Relaxed structures from a DFT study of the etch step (*O)2SiF2 + CH3F(g) → (*O)SiF3 + *OCH3 (CH3F breaking the Si-O back bond) on α-quartz SiO2(0001) with 9.7 F per nm²

They can include metastable forms, forms that only their symmetry keeps from distorting, and reference structures, such as a clean host or a free molecule. Many lattices were held, and may come from another functional. Learned potentials proposed many of the starting structures, and made any amorphous part.

A slab (1 C, 15 F, 17 H, 70 O and 35 Si atoms), relaxed in r2SCAN+rVV10 with the first 56 atoms held:
138
Lattice="12.8783 0 0 -6.4392 11.153 0 0 0 25" pbc="T T F"
O 4.898 0.035 6
H 0.004 0.703 6.009
O 0.299 1.628 6
H 8.283 2.296 6.009
O 8.578 3.221 6
H 3.683 3.89 6.009
O 3.978 4.815 6
H -0.916 5.483 6.009
O -0.621 6.408 6
H 7.363 7.076 6.009
O 7.658 8.001 6
H 2.764 8.669 6.009
O 3.058 9.595 6
H -1.836 10.263 6.009
H 6.634 0.006 6.192
H 2.035 1.599 6.192
H 10.314 3.192 6.192
H 5.714 4.786 6.192
H 1.115 6.379 6.192
H -3.484 7.972 6.192
H 4.794 9.565 6.192
O 7.541 0.274 6.441
O 2.942 1.867 6.441
O -1.658 3.46 6.441
O 6.621 5.053 6.441
O 2.022 6.647 6.441
O -2.578 8.24 6.441
O 5.701 9.833 6.441
Si 4.106 0.968 7.098
Si -0.493 2.562 7.098
Si 7.786 4.155 7.098
Si 3.187 5.748 7.098
Si -1.413 7.341 7.098
Si 6.866 8.935 7.098
Si 2.267 10.528 7.098
O 9.677 0.513 7.697
O 5.077 2.107 7.697
O 0.478 3.7 7.697
O 8.757 5.293 7.697
O 4.157 6.887 7.697
O -0.442 8.48 7.697
O -5.042 10.073 7.697
O -0.869 1.538 8.291
O 7.41 3.131 8.291
O 2.81 4.724 8.291
O -1.789 6.317 8.291
O 6.49 7.911 8.291
O 1.891 9.504 8.291
O -2.709 11.097 8.291
Si 10.744 0.739 8.89
Si 6.144 2.333 8.89
Si 1.545 3.926 8.89
Si -3.054 5.519 8.89
Si 5.225 7.113 8.89
Si 0.625 8.706 8.89
Si -3.974 10.299 8.89
O 6.632 0.922 9.501
O 2.042 2.517 9.495
O 10.323 4.107 9.49
O 5.726 5.703 9.493
O 1.118 7.293 9.492
O -3.474 8.889 9.492
O 4.805 10.479 9.481
O 10.049 1.573 10.091
O 5.446 3.17 10.085
O 0.846 4.763 10.088
O 9.132 6.354 10.091
O 4.519 7.945 10.084
O -0.072 9.539 10.09
O -4.675 11.136 10.084
Si 1.715 1.476 10.69
Si 9.997 3.07 10.688
Si 5.397 4.664 10.687
Si 0.796 6.258 10.691
Si -3.8 7.852 10.689
Si 4.472 9.444 10.677
Si -0.133 11.033 10.695
O 4.839 0.128 11.319
O 0.249 1.743 11.306
O 8.53 3.332 11.301
O 3.932 4.927 11.303
O -0.663 6.525 11.325
O 7.605 8.109 11.293
O 3.004 9.718 11.284
O 7.396 0.076 11.876
O 2.803 1.67 11.87
O -1.795 3.265 11.871
O 6.483 4.853 11.87
O 1.892 6.454 11.864
O -2.712 8.047 11.869
O 5.557 9.635 11.858
Si 4.1 0.95 12.502
Si -0.487 2.56 12.492
Si 7.793 4.148 12.488
Si 3.198 5.749 12.488
Si -1.407 7.347 12.505
Si 6.875 8.942 12.474
Si 2.274 10.525 12.48
O 9.686 0.506 13.092
O 5.085 2.084 13.098
O 0.489 3.693 13.102
O 8.766 5.28 13.1
O 4.176 6.881 13.095
O -0.435 8.476 13.128
O -5.027 10.085 13.052
O -0.868 1.553 13.694
O 7.415 3.131 13.684
O 2.818 4.74 13.688
O -1.797 6.338 13.703
O 6.498 7.939 13.682
O 1.913 9.502 13.673
O -2.734 11.114 13.712
Si 10.81 0.644 14.237
Si 6.209 2.24 14.238
Si 1.611 3.85 14.245
Si 5.303 7.032 14.236
Si 0.722 8.599 14.245
Si -2.995 5.431 14.25
Si -3.952 10.224 14.254
F 10.46 4.019 14.647
F 5.879 5.62 14.634
F 1.295 7.174 14.598
F -3.45 8.785 14.641
F 4.942 10.383 14.626
F 6.77 0.83 14.663
F 2.184 2.442 14.662
F 10.183 1.258 15.533
F 5.584 2.885 15.521
F 0.983 4.484 15.529
F 9.246 6.043 15.54
F 4.675 7.648 15.529
F -4.688 10.881 15.47
F 0.162 9.205 15.57
F -2.24 10.358 16.464
H 3.752 1.17 16.692
C 4.325 0.39 17.195
H 5.383 0.653 17.234
H 3.934 0.215 18.198

A slab (1 C, 15 F, 17 H, 70 O and 35 Si atoms), relaxed in r2SCAN+rVV10 with the first 56 atoms held:
138
Lattice="12.8783 0 0 -6.4392 11.153 0 0 0 25" pbc="T T F"
O 4.898 0.035 6
H 0.004 0.703 6.009
O 0.299 1.628 6
H 8.283 2.296 6.009
O 8.578 3.221 6
H 3.683 3.89 6.009
O 3.978 4.815 6
H -0.916 5.483 6.009
O -0.621 6.408 6
H 7.363 7.076 6.009
O 7.658 8.001 6
H 2.764 8.669 6.009
O 3.058 9.595 6
H -1.836 10.263 6.009
H 6.634 0.006 6.192
H 2.035 1.599 6.192
H 10.314 3.192 6.192
H 5.714 4.786 6.192
H 1.115 6.379 6.192
H -3.484 7.972 6.192
H 4.794 9.565 6.192
O 7.541 0.274 6.441
O 2.942 1.867 6.441
O -1.658 3.46 6.441
O 6.621 5.053 6.441
O 2.022 6.647 6.441
O -2.578 8.24 6.441
O 5.701 9.833 6.441
Si 4.106 0.968 7.098
Si -0.493 2.562 7.098
Si 7.786 4.155 7.098
Si 3.187 5.748 7.098
Si -1.413 7.341 7.098
Si 6.866 8.935 7.098
Si 2.267 10.528 7.098
O 9.677 0.513 7.697
O 5.077 2.107 7.697
O 0.478 3.7 7.697
O 8.757 5.293 7.697
O 4.157 6.887 7.697
O -0.442 8.48 7.697
O -5.042 10.073 7.697
O -0.869 1.538 8.291
O 7.41 3.131 8.291
O 2.81 4.724 8.291
O -1.789 6.317 8.291
O 6.49 7.911 8.291
O 1.891 9.504 8.291
O -2.709 11.097 8.291
Si 10.744 0.739 8.89
Si 6.144 2.333 8.89
Si 1.545 3.926 8.89
Si -3.054 5.519 8.89
Si 5.225 7.113 8.89
Si 0.625 8.706 8.89
Si -3.974 10.299 8.89
O 6.613 0.917 9.503
O 2.07 2.541 9.543
O 10.342 4.112 9.481
O 5.714 5.692 9.463
O 1.104 7.289 9.492
O -3.454 8.887 9.467
O 4.812 10.487 9.505
O 10.029 1.576 10.074
O 5.45 3.17 10.089
O 0.795 4.753 10.06
O 9.129 6.37 10.086
O 4.519 7.938 10.083
O -0.079 9.538 10.086
O -4.636 11.147 10.103
Si 1.783 1.482 10.739
Si 9.999 3.073 10.67
Si 5.381 4.67 10.668
Si 0.736 6.241 10.666
Si -3.783 7.874 10.681
Si 4.458 9.433 10.68
Si -0.141 11.029 10.702
O 8.528 3.382 11.256
O 3.908 4.923 11.273
O -0.726 6.512 11.291
O 7.635 8.207 11.275
O 2.979 9.696 11.256
O 4.855 0.114 11.375
O 0.31 1.738 11.356
O 6.479 4.917 11.829
O 7.41 0.079 11.858
O 2.87 1.641 11.932
O -1.794 3.232 11.854
O 1.807 6.394 11.861
O -2.714 8.076 11.875
O 5.513 9.581 11.897
Si 7.827 4.265 12.414
Si -0.485 2.551 12.503
Si 3.126 5.701 12.457
Si -1.403 7.374 12.485
Si 6.798 8.823 12.505
Si 2.284 10.526 12.457
Si 4.179 0.949 12.598
O 9.723 0.502 13.026
O 8.833 5.406 12.96
O 5.229 2.082 13.137
O 0.432 3.719 13.131
O 4.029 6.87 13.085
O -0.372 8.481 13.053
O -5.263 9.874 13.424
O 6.435 7.616 13.514
O -0.871 1.552 13.711
O 7.493 3.332 13.677
O 2.796 4.668 13.65
O -1.779 6.422 13.737
O 1.943 9.518 13.672
O -2.623 11.145 13.849
Si 10.776 0.675 14.23
Si 6.404 2.302 14.219
Si -3.006 5.5 14.192
Si 5.178 6.912 14.205
Si 0.749 8.597 14.202
Si 1.564 3.856 14.265
F 7.203 0.969 14.519
F 10.42 4.077 14.582
F 5.616 5.467 14.647
F 1.311 7.181 14.592
F 2.09 2.447 14.72
F 4.879 10.423 14.693
Si -4.877 9.705 14.979
F -3.56 8.855 15.1
C 4.337 0.205 15.18
H 5.421 0.18 15.178
F 10.091 1.336 15.47
F 0.974 4.56 15.531
F 9.155 6.075 15.458
F 4.622 7.641 15.47
F 0.127 9.207 15.505
H 3.956 1.137 15.593
F 5.83 2.814 15.583
F -4.781 11.105 15.664
F 6.944 8.919 15.83
H -2.414 10.532 15.807

A slab (1 C, 15 F, 17 H, 70 O and 35 Si atoms), relaxed in r2SCAN+rVV10 with the first 56 atoms held:
138
Lattice="12.8783 0 0 -6.4392 11.153 0 0 0 25" pbc="T T F"
O 4.898 0.035 6
H 0.004 0.703 6.009
O 0.299 1.628 6
H 8.283 2.296 6.009
O 8.578 3.221 6
H 3.683 3.89 6.009
O 3.978 4.815 6
H -0.916 5.483 6.009
O -0.621 6.408 6
H 7.363 7.076 6.009
O 7.658 8.001 6
H 2.764 8.669 6.009
O 3.058 9.595 6
H -1.836 10.263 6.009
H 6.634 0.006 6.192
H 2.035 1.599 6.192
H 10.314 3.192 6.192
H 5.714 4.786 6.192
H 1.115 6.379 6.192
H -3.484 7.972 6.192
H 4.794 9.565 6.192
O 7.541 0.274 6.441
O 2.942 1.867 6.441
O -1.658 3.46 6.441
O 6.621 5.053 6.441
O 2.022 6.647 6.441
O -2.578 8.24 6.441
O 5.701 9.833 6.441
Si 4.106 0.968 7.098
Si -0.493 2.562 7.098
Si 7.786 4.155 7.098
Si 3.187 5.748 7.098
Si -1.413 7.341 7.098
Si 6.866 8.935 7.098
Si 2.267 10.528 7.098
O 9.677 0.513 7.697
O 5.077 2.107 7.697
O 0.478 3.7 7.697
O 8.757 5.293 7.697
O 4.157 6.887 7.697
O -0.442 8.48 7.697
O -5.042 10.073 7.697
O -0.869 1.538 8.291
O 7.41 3.131 8.291
O 2.81 4.724 8.291
O -1.789 6.317 8.291
O 6.49 7.911 8.291
O 1.891 9.504 8.291
O -2.709 11.097 8.291
Si 10.744 0.739 8.89
Si 6.144 2.333 8.89
Si 1.545 3.926 8.89
Si -3.054 5.519 8.89
Si 5.225 7.113 8.89
Si 0.625 8.706 8.89
Si -3.974 10.299 8.89
O 6.651 0.921 9.482
O 2.043 2.514 9.487
O 10.321 4.107 9.489
O 5.721 5.7 9.489
O 1.12 7.293 9.489
O -3.478 8.887 9.49
O 4.804 10.482 9.491
O 10.042 1.574 10.085
O 5.445 3.166 10.087
O 0.843 4.761 10.085
O 9.127 6.355 10.087
O 4.521 7.946 10.083
O -0.075 9.542 10.085
O -4.668 11.136 10.088
Si 1.717 1.48 10.687
Si 9.989 3.07 10.685
Si 5.392 4.663 10.685
Si 0.789 6.257 10.685
Si -3.808 7.851 10.687
Si 4.47 9.442 10.684
Si -0.125 11.04 10.68
O 4.847 0.168 11.281
O 0.247 1.742 11.297
O 8.522 3.336 11.296
O 3.923 4.927 11.297
O -0.677 6.526 11.302
O 7.599 8.113 11.293
O 3 9.709 11.289
O 7.398 0.077 11.865
O 2.804 1.685 11.867
O -1.801 3.261 11.866
O 6.477 4.857 11.868
O 1.877 6.447 11.866
O -2.725 8.044 11.872
O 5.55 9.625 11.872
Si 4.107 0.96 12.483
Si -0.492 2.554 12.484
Si 7.784 4.146 12.488
Si 3.187 5.742 12.484
Si -1.413 7.341 12.491
Si 6.863 8.92 12.487
Si 2.268 10.522 12.482
O 9.686 0.5 13.089
O 5.081 2.075 13.127
O 0.483 3.688 13.093
O 8.76 5.279 13.096
O 4.159 6.876 13.095
O -0.439 8.472 13.104
O -5.048 10.052 13.101
O -2.725 11.07 13.639
O -0.869 1.542 13.683
O 7.405 3.133 13.682
O 2.809 4.731 13.684
O -1.793 6.327 13.687
O 6.491 7.898 13.68
O 1.895 9.504 13.676
Si 10.806 0.645 14.237
Si 1.598 3.847 14.241
Si -2.994 5.426 14.24
Si 5.284 7.011 14.239
Si 0.696 8.608 14.24
Si -3.927 10.216 14.249
Si 6.224 2.212 14.253
F 6.837 0.81 14.618
F 10.457 4.013 14.635
F 5.84 5.593 14.64
F 1.266 7.188 14.617
F 4.934 10.385 14.64
F 2.164 2.44 14.67
F -3.382 8.807 14.69
F 10.179 1.274 15.524
F 0.964 4.492 15.518
F 9.257 6.047 15.531
F 4.663 7.643 15.528
F 0.094 9.221 15.544
F -4.59 10.883 15.501
F 5.629 2.839 15.558
F 4.529 0.214 16.285
H 3.315 1.644 17.05
C 3.998 0.87 17.4
H 3.467 0.134 18.005
H 4.825 1.309 17.96

A slab (1 C, 15 F, 17 H, 70 O and 35 Si atoms), relaxed in r2SCAN+rVV10 with the first 56 atoms held:
138
Lattice="12.8783 0 0 -6.4392 11.153 0 0 0 25" pbc="T T F"
O 4.898 0.035 6
H 0.004 0.703 6.009
O 0.299 1.628 6
H 8.283 2.296 6.009
O 8.578 3.221 6
H 3.683 3.89 6.009
O 3.978 4.815 6
H -0.916 5.483 6.009
O -0.621 6.408 6
H 7.363 7.076 6.009
O 7.658 8.001 6
H 2.764 8.669 6.009
O 3.058 9.595 6
H -1.836 10.263 6.009
H 6.634 0.006 6.192
H 2.035 1.599 6.192
H 10.314 3.192 6.192
H 5.714 4.786 6.192
H 1.115 6.379 6.192
H -3.484 7.972 6.192
H 4.794 9.565 6.192
O 7.541 0.274 6.441
O 2.942 1.867 6.441
O -1.658 3.46 6.441
O 6.621 5.053 6.441
O 2.022 6.647 6.441
O -2.578 8.24 6.441
O 5.701 9.833 6.441
Si 4.106 0.968 7.098
Si -0.493 2.562 7.098
Si 7.786 4.155 7.098
Si 3.187 5.748 7.098
Si -1.413 7.341 7.098
Si 6.866 8.935 7.098
Si 2.267 10.528 7.098
O 9.677 0.513 7.697
O 5.077 2.107 7.697
O 0.478 3.7 7.697
O 8.757 5.293 7.697
O 4.157 6.887 7.697
O -0.442 8.48 7.697
O -5.042 10.073 7.697
O -0.869 1.538 8.291
O 7.41 3.131 8.291
O 2.81 4.724 8.291
O -1.789 6.317 8.291
O 6.49 7.911 8.291
O 1.891 9.504 8.291
O -2.709 11.097 8.291
Si 10.744 0.739 8.89
Si 6.144 2.333 8.89
Si 1.545 3.926 8.89
Si -3.054 5.519 8.89
Si 5.225 7.113 8.89
Si 0.625 8.706 8.89
Si -3.974 10.299 8.89
O 6.629 0.919 9.496
O 2.043 2.516 9.494
O 10.325 4.106 9.485
O 5.725 5.701 9.487
O 1.121 7.293 9.487
O -3.474 8.888 9.489
O 4.805 10.477 9.476
O 10.05 1.573 10.09
O 5.447 3.169 10.086
O 0.846 4.764 10.086
O 9.13 6.354 10.089
O 4.519 7.944 10.083
O -0.075 9.538 10.088
O -4.675 11.136 10.083
Si 1.715 1.476 10.689
Si 10.001 3.072 10.685
Si 5.397 4.665 10.683
Si 0.798 6.26 10.688
Si -3.803 7.852 10.687
Si 4.469 9.444 10.673
Si -0.136 11.033 10.692
O 4.837 0.129 11.317
O 0.247 1.742 11.299
O 8.533 3.341 11.295
O 3.931 4.929 11.298
O -0.662 6.533 11.315
O 7.603 8.113 11.289
O 2.998 9.719 11.272
O 7.392 0.076 11.873
O 2.801 1.666 11.872
O -1.79 3.27 11.865
O 6.485 4.859 11.864
O 1.893 6.457 11.86
O -2.714 8.046 11.867
O 5.551 9.637 11.855
Si 4.098 0.946 12.504
Si -0.485 2.558 12.489
Si 7.795 4.155 12.482
Si 3.201 5.753 12.484
Si -1.407 7.347 12.5
Si 6.872 8.947 12.469
Si 2.272 10.524 12.472
O -5.033 10.096 13.041
O 9.685 0.506 13.08
O 5.082 2.079 13.103
O 0.497 3.686 13.097
O 8.765 5.287 13.099
O 4.181 6.884 13.086
O -0.439 8.479 13.126
O -0.872 1.549 13.686
O 7.415 3.133 13.672
O 2.82 4.744 13.684
O -1.791 6.331 13.693
O 6.497 7.947 13.68
O 1.913 9.497 13.662
O -2.732 11.105 13.712
Si 10.802 0.648 14.232
Si 6.213 2.244 14.234
Si 1.619 3.846 14.241
Si -2.991 5.43 14.246
Si 5.303 7.039 14.232
Si 0.72 8.601 14.239
Si -3.957 10.217 14.246
F 10.458 4.013 14.632
F 5.879 5.627 14.627
F 1.285 7.175 14.599
F -3.471 8.767 14.613
F 4.927 10.385 14.628
F 6.78 0.837 14.66
F 2.201 2.441 14.654
F 10.166 1.269 15.519
F 5.593 2.893 15.519
F 0.987 4.474 15.527
F 9.261 6.042 15.541
F 4.667 7.654 15.522
F -4.688 10.871 15.466
F 0.167 9.219 15.563
F -2.285 10.211 16.473
H 4.024 1.074 16.658
H 5.62 0.336 17.029
C 4.538 0.232 17.126
H 4.252 0.148 18.175

A slab (1 C, 15 F, 17 H, 70 O and 35 Si atoms), relaxed in r2SCAN+rVV10 with the first 56 atoms held:
138
Lattice="12.8783 0 0 -6.4392 11.153 0 0 0 25" pbc="T T F"
O 4.898 0.035 6
H 0.004 0.703 6.009
O 0.299 1.628 6
H 8.283 2.296 6.009
O 8.578 3.221 6
H 3.683 3.89 6.009
O 3.978 4.815 6
H -0.916 5.483 6.009
O -0.621 6.408 6
H 7.363 7.076 6.009
O 7.658 8.001 6
H 2.764 8.669 6.009
O 3.058 9.595 6
H -1.836 10.263 6.009
H 6.634 0.006 6.192
H 2.035 1.599 6.192
H 10.314 3.192 6.192
H 5.714 4.786 6.192
H 1.115 6.379 6.192
H -3.484 7.972 6.192
H 4.794 9.565 6.192
O 7.541 0.274 6.441
O 2.942 1.867 6.441
O -1.658 3.46 6.441
O 6.621 5.053 6.441
O 2.022 6.647 6.441
O -2.578 8.24 6.441
O 5.701 9.833 6.441
Si 4.106 0.968 7.098
Si -0.493 2.562 7.098
Si 7.786 4.155 7.098
Si 3.187 5.748 7.098
Si -1.413 7.341 7.098
Si 6.866 8.935 7.098
Si 2.267 10.528 7.098
O 9.677 0.513 7.697
O 5.077 2.107 7.697
O 0.478 3.7 7.697
O 8.757 5.293 7.697
O 4.157 6.887 7.697
O -0.442 8.48 7.697
O -5.042 10.073 7.697
O -0.869 1.538 8.291
O 7.41 3.131 8.291
O 2.81 4.724 8.291
O -1.789 6.317 8.291
O 6.49 7.911 8.291
O 1.891 9.504 8.291
O -2.709 11.097 8.291
Si 10.744 0.739 8.89
Si 6.144 2.333 8.89
Si 1.545 3.926 8.89
Si -3.054 5.519 8.89
Si 5.225 7.113 8.89
Si 0.625 8.706 8.89
Si -3.974 10.299 8.89
O 6.653 0.92 9.479
O 2.043 2.514 9.487
O 10.32 4.107 9.489
O 5.721 5.699 9.488
O 1.119 7.293 9.489
O -3.478 8.887 9.49
O 4.803 10.481 9.491
O 10.043 1.574 10.085
O 5.447 3.165 10.089
O 0.842 4.761 10.085
O 9.127 6.355 10.087
O 4.521 7.946 10.084
O -0.075 9.543 10.085
O -4.667 11.136 10.089
Si 1.718 1.48 10.687
Si 9.989 3.07 10.686
Si 5.393 4.663 10.685
Si 0.789 6.256 10.686
Si -3.808 7.851 10.688
Si 4.469 9.441 10.684
Si -0.123 11.042 10.677
O 4.849 0.174 11.277
O 0.247 1.741 11.297
O 8.522 3.334 11.298
O 3.924 4.926 11.295
O -0.675 6.526 11.305
O 7.601 8.113 11.296
O 2.999 9.708 11.289
O 7.399 0.079 11.863
O 2.805 1.688 11.867
O -1.8 3.261 11.866
O 6.478 4.857 11.867
O 1.88 6.446 11.864
O -2.723 8.044 11.872
O 5.55 9.624 11.872
Si 4.108 0.961 12.481
Si -0.491 2.555 12.484
Si 7.784 4.146 12.488
Si 3.188 5.74 12.483
Si -1.413 7.341 12.493
Si 6.862 8.92 12.489
Si 2.268 10.523 12.48
O 9.688 0.501 13.086
O 5.081 2.071 13.135
O 0.485 3.689 13.092
O 8.761 5.279 13.096
O 4.161 6.874 13.093
O -0.438 8.472 13.108
O -5.054 10.054 13.104
O -2.726 11.064 13.629
O -0.868 1.544 13.684
O 7.404 3.133 13.682
O 2.812 4.728 13.682
O -1.794 6.328 13.69
O 6.491 7.897 13.681
O 1.895 9.508 13.677
Si 10.807 0.644 14.234
Si 1.601 3.845 14.241
Si -2.995 5.425 14.241
Si 5.284 7.009 14.239
Si 0.701 8.603 14.239
Si -3.927 10.216 14.248
Si 6.227 2.209 14.257
F 6.846 0.809 14.62
F 10.457 4.012 14.635
F 5.841 5.591 14.639
F 1.277 7.183 14.605
F 4.934 10.383 14.634
F 2.163 2.437 14.67
F -3.383 8.805 14.686
F 10.179 1.269 15.524
F 0.966 4.492 15.517
F 9.256 6.044 15.533
F 4.662 7.638 15.529
F -4.584 10.882 15.504
F 5.639 2.834 15.566
F 0.106 9.204 15.553
F 4.544 0.188 16.214
H 3.43 1.456 17.334
C 4.163 0.66 17.472
H 5.053 1.037 17.977
H -2.713 10.982 18.028

A slab (1 C, 15 F, 17 H, 70 O and 35 Si atoms), relaxed in r2SCAN+rVV10 with the first 56 atoms held:
138
Lattice="12.8783 0 0 -6.4392 11.153 0 0 0 25" pbc="T T F"
O 4.898 0.035 6
H 0.004 0.703 6.009
O 0.299 1.628 6
H 8.283 2.296 6.009
O 8.578 3.221 6
H 3.683 3.89 6.009
O 3.978 4.815 6
H -0.916 5.483 6.009
O -0.621 6.408 6
H 7.363 7.076 6.009
O 7.658 8.001 6
H 2.764 8.669 6.009
O 3.058 9.595 6
H -1.836 10.263 6.009
H 6.634 0.006 6.192
H 2.035 1.599 6.192
H 10.314 3.192 6.192
H 5.714 4.786 6.192
H 1.115 6.379 6.192
H -3.484 7.972 6.192
H 4.794 9.565 6.192
O 7.541 0.274 6.441
O 2.942 1.867 6.441
O -1.658 3.46 6.441
O 6.621 5.053 6.441
O 2.022 6.647 6.441
O -2.578 8.24 6.441
O 5.701 9.833 6.441
Si 4.106 0.968 7.098
Si -0.493 2.562 7.098
Si 7.786 4.155 7.098
Si 3.187 5.748 7.098
Si -1.413 7.341 7.098
Si 6.866 8.935 7.098
Si 2.267 10.528 7.098
O 9.677 0.513 7.697
O 5.077 2.107 7.697
O 0.478 3.7 7.697
O 8.757 5.293 7.697
O 4.157 6.887 7.697
O -0.442 8.48 7.697
O -5.042 10.073 7.697
O -0.869 1.538 8.291
O 7.41 3.131 8.291
O 2.81 4.724 8.291
O -1.789 6.317 8.291
O 6.49 7.911 8.291
O 1.891 9.504 8.291
O -2.709 11.097 8.291
Si 10.744 0.739 8.89
Si 6.144 2.333 8.89
Si 1.545 3.926 8.89
Si -3.054 5.519 8.89
Si 5.225 7.113 8.89
Si 0.625 8.706 8.89
Si -3.974 10.299 8.89
O -3.438 8.886 9.449
O 6.581 0.908 9.503
O 10.34 4.108 9.475
O 5.723 5.695 9.464
O 1.124 7.297 9.487
O 4.818 10.484 9.49
O 2.029 2.535 9.568
O 10.043 1.583 10.082
O 5.46 3.177 10.087
O 0.822 4.77 10.068
O 9.145 6.362 10.091
O 4.509 7.939 10.075
O -0.102 9.527 10.08
O -4.652 11.14 10.097
Si 10.012 3.082 10.678
Si 5.405 4.675 10.673
Si 0.791 6.258 10.678
Si -3.771 7.873 10.661
Si 4.459 9.436 10.67
Si -0.172 11.015 10.698
Si 1.743 1.462 10.757
O 7.623 8.17 11.209
O 2.976 9.725 11.227
O 8.552 3.39 11.292
O 3.94 4.929 11.293
O -0.664 6.532 11.32
O 4.826 0.081 11.395
O 0.279 1.696 11.409
O 7.379 0.065 11.845
O 6.503 4.926 11.832
O 1.892 6.441 11.844
O -2.691 8.089 11.845
O -1.775 3.27 11.857
O 5.504 9.58 11.889
O 2.831 1.625 11.954
Si 7.839 4.272 12.445
Si 6.881 8.918 12.428
Si 2.274 10.545 12.427
Si -0.494 2.563 12.532
Si 3.197 5.744 12.474
Si -1.378 7.407 12.477
Si 4.18 0.991 12.573
O 9.671 0.568 12.971
O 5.219 2.172 12.989
O 8.816 5.429 12.997
O 0.476 3.703 13.137
O 4.152 6.887 13.086
O -0.359 8.522 13.061
O -5.053 10.057 13.058
O 6.535 7.837 13.584
O 1.977 9.532 13.648
O 7.475 3.332 13.699
O 2.825 4.726 13.669
O -1.786 6.472 13.729
O 11.899 1.635 13.77
O 3.934 0.143 13.93
Si 6.329 2.322 14.155
Si 5.294 7.051 14.207
Si 0.805 8.585 14.178
Si 10.532 0.953 14.269
Si 1.606 3.887 14.268
Si -3.133 5.786 14.263
F 7.015 0.932 14.444
C -5.404 10.433 14.404
F 1.377 7.151 14.484
H 1.318 0.316 14.553
H 6.405 10.335 14.584
F 2.16 2.485 14.726
F 5.783 5.642 14.708
F 10.149 4.505 15.067
H -4.893 9.775 15.108
F 4.412 10.821 15.115
F 9.717 1.908 15.2
F 8.961 6.742 15.225
F 4.712 7.822 15.441
F 5.639 2.812 15.471
F 0.993 4.568 15.535
F 0.24 9.122 15.532
F -2.586 9.288 15.521
Si -2.456 10.85 15.47
F 5.306 0.128 16.176
F 2.845 0.334 16.336

A slab (1 C, 15 F, 17 H, 70 O and 35 Si atoms), relaxed in r2SCAN+rVV10 with the first 56 atoms held:
138
Lattice="12.8783 0 0 -6.4392 11.153 0 0 0 25" pbc="T T F"
O 4.898 0.035 6
H 0.004 0.703 6.009
O 0.299 1.628 6
H 8.283 2.296 6.009
O 8.578 3.221 6
H 3.683 3.89 6.009
O 3.978 4.815 6
H -0.916 5.483 6.009
O -0.621 6.408 6
H 7.363 7.076 6.009
O 7.658 8.001 6
H 2.764 8.669 6.009
O 3.058 9.595 6
H -1.836 10.263 6.009
H 6.634 0.006 6.192
H 2.035 1.599 6.192
H 10.314 3.192 6.192
H 5.714 4.786 6.192
H 1.115 6.379 6.192
H -3.484 7.972 6.192
H 4.794 9.565 6.192
O 7.541 0.274 6.441
O 2.942 1.867 6.441
O -1.658 3.46 6.441
O 6.621 5.053 6.441
O 2.022 6.647 6.441
O -2.578 8.24 6.441
O 5.701 9.833 6.441
Si 4.106 0.968 7.098
Si -0.493 2.562 7.098
Si 7.786 4.155 7.098
Si 3.187 5.748 7.098
Si -1.413 7.341 7.098
Si 6.866 8.935 7.098
Si 2.267 10.528 7.098
O 9.677 0.513 7.697
O 5.077 2.107 7.697
O 0.478 3.7 7.697
O 8.757 5.293 7.697
O 4.157 6.887 7.697
O -0.442 8.48 7.697
O -5.042 10.073 7.697
O -0.869 1.538 8.291
O 7.41 3.131 8.291
O 2.81 4.724 8.291
O -1.789 6.317 8.291
O 6.49 7.911 8.291
O 1.891 9.504 8.291
O -2.709 11.097 8.291
Si 10.744 0.739 8.89
Si 6.144 2.333 8.89
Si 1.545 3.926 8.89
Si -3.054 5.519 8.89
Si 5.225 7.113 8.89
Si 0.625 8.706 8.89
Si -3.974 10.299 8.89
O 6.614 0.916 9.499
O 2.069 2.54 9.541
O 10.343 4.111 9.476
O 5.711 5.691 9.462
O 1.105 7.288 9.487
O -3.454 8.886 9.465
O 4.813 10.487 9.503
O 10.028 1.577 10.073
O 5.451 3.169 10.089
O 0.797 4.753 10.06
O 9.13 6.37 10.086
O 4.519 7.938 10.082
O -0.079 9.538 10.086
O -4.636 11.146 10.103
Si 1.782 1.481 10.738
Si 10.001 3.074 10.667
Si 5.379 4.67 10.668
Si 0.739 6.242 10.664
Si -3.782 7.874 10.681
Si 4.459 9.433 10.679
Si -0.141 11.029 10.699
O 8.531 3.389 11.253
O 3.907 4.921 11.277
O -0.724 6.515 11.285
O 7.637 8.208 11.275
O 2.979 9.699 11.254
O 4.854 0.118 11.369
O 0.308 1.734 11.354
O -1.789 3.235 11.847
O 6.479 4.92 11.827
O 7.41 0.08 11.857
O 2.87 1.643 11.93
O 1.811 6.4 11.856
O -2.711 8.075 11.874
O 5.514 9.583 11.895
Si 7.827 4.267 12.413
Si -0.484 2.552 12.5
Si 3.127 5.706 12.458
Si -1.4 7.372 12.482
Si 6.801 8.827 12.503
Si 2.284 10.528 12.456
Si 4.18 0.95 12.594
O 9.723 0.505 13.025
O 8.828 5.41 12.967
O 5.23 2.081 13.135
O 0.439 3.72 13.121
O 4.035 6.876 13.079
O -0.37 8.478 13.052
O -5.261 9.88 13.42
O 6.439 7.622 13.516
O -0.873 1.557 13.71
O 7.494 3.329 13.672
O 2.792 4.683 13.659
O -1.773 6.415 13.73
O 1.942 9.52 13.671
O -2.619 11.14 13.841
Si 10.778 0.673 14.228
Si 6.406 2.3 14.217
Si -3 5.493 14.19
Si 5.181 6.917 14.203
Si 0.751 8.598 14.202
Si 1.56 3.864 14.265
F 7.205 0.967 14.517
F 10.423 4.064 14.565
F 5.62 5.471 14.643
F 1.316 7.184 14.594
F 2.093 2.459 14.724
F 4.887 10.42 14.68
Si -4.879 9.713 14.976
F -3.568 8.853 15.1
C 4.339 0.202 15.173
H 5.422 0.184 15.172
F 10.096 1.32 15.477
F 0.951 4.562 15.525
F 9.181 6.064 15.468
F 4.623 7.644 15.467
F 0.127 9.208 15.504
H 3.949 1.13 15.588
F 5.834 2.812 15.582
F -4.775 11.116 15.654
F 6.937 8.938 15.829
H -2.407 10.525 15.798
